Relaxed surfaces of Hf2CN (R-3m)

Miller indices refer to the conventional cell with roughly a = 3.2 Å, c = 15.8 Å. A slab's termination, or an adsorbate's site, needn't be the most stable one. Unless it was free, the lattice is the bulk crystal's, which may come from another functional.

A (10-17) slab (14 C, 28 Hf and 14 N atoms), relaxed in r2SCAN:
56
Lattice="6.4843 0 0 -1.6211 8.4252 0 0 0 27.3578" pbc="T T F"
N 0.002 4.676 7.66
Hf 1.551 3.371 8.028
Hf 4.938 3.371 8.03
C 0.001 1.836 8.434
C 3.243 1.819 8.38
Hf 4.856 0.349 8.964
Hf 1.632 0.353 8.965
N 1.634 7.232 9.308
N 4.85 7.226 9.293
Hf -0.001 5.649 9.523
Hf 3.246 5.701 9.727
C 1.621 4.058 10.123
C 4.867 4.062 10.124
Hf 0.002 2.538 10.64
Hf 3.241 2.554 10.598
N 1.626 0.933 11.012
N 4.861 0.936 11.005
Hf 1.609 7.777 11.533
Hf 4.879 7.773 11.533
C 0.001 6.233 11.896
C 3.244 6.235 11.885
Hf 1.613 4.708 12.329
Hf 4.875 4.706 12.315
N 0 3.133 12.815
N 3.243 3.133 12.782
Hf 1.621 1.54 13.23
Hf 4.86 1.555 13.263
C -0.001 0 13.679
C 3.243 0 13.678
Hf 0 6.886 14.128
Hf 3.245 6.87 14.094
N 1.621 5.292 14.543
N 4.862 5.292 14.576
Hf 0.009 3.717 15.029
Hf 3.231 3.719 15.042
C 1.62 2.192 15.462
C 4.862 2.19 15.473
Hf 0.012 0.649 15.825
Hf 3.226 0.653 15.825
N -0.005 7.492 16.346
N 3.244 7.489 16.352
Hf 1.62 5.887 16.718
Hf 4.865 5.871 16.76
C 0 4.367 17.235
C 3.239 4.363 17.234
Hf 4.859 2.725 17.63
Hf 1.622 2.776 17.835
N -0.013 1.193 18.05
N 3.255 1.199 18.065
Hf -0.011 8.073 18.393
Hf 3.249 8.076 18.393
C 1.62 6.589 18.924
C 4.862 6.606 18.978
Hf 0.07 5.054 19.33
Hf 3.168 5.054 19.328
N 1.619 3.749 19.698

A (10-17) slab (7 C, 14 Hf and 7 N atoms), relaxed in r2SCAN with the first 10 atoms held:
28
Lattice="3.2422 0 0 -1.6211 8.4252 0 0 0 26.8992" pbc="T T F"
C 0 1.875 11.455
Hf 1.621 0.329 11.879
N 1.621 7.179 12.338
Hf 0 5.605 12.796
C 1.621 4.058 13.22
Hf 0 2.512 13.645
N 1.621 0.938 14.103
Hf 1.621 7.788 14.562
C 0 6.242 14.986
Hf 1.621 4.695 15.41
Hf 0 7.379 7.601
C 1.621 5.921 7.944
Hf 0 4.396 8.53
N 1.621 2.86 8.846
Hf 0 1.334 9.253
C 0 8.118 9.657
Hf 1.621 6.619 10.167
N 0 4.989 10.559
Hf 1.621 3.415 11.086
N 0 3.113 15.913
Hf 1.621 1.52 16.302
C 1.621 8.417 16.757
Hf 0 6.823 17.343
N 1.621 5.238 17.577
Hf 0 3.672 17.983
C 1.621 2.264 18.454
Hf 0 0.576 18.91
N 0 7.759 19.171
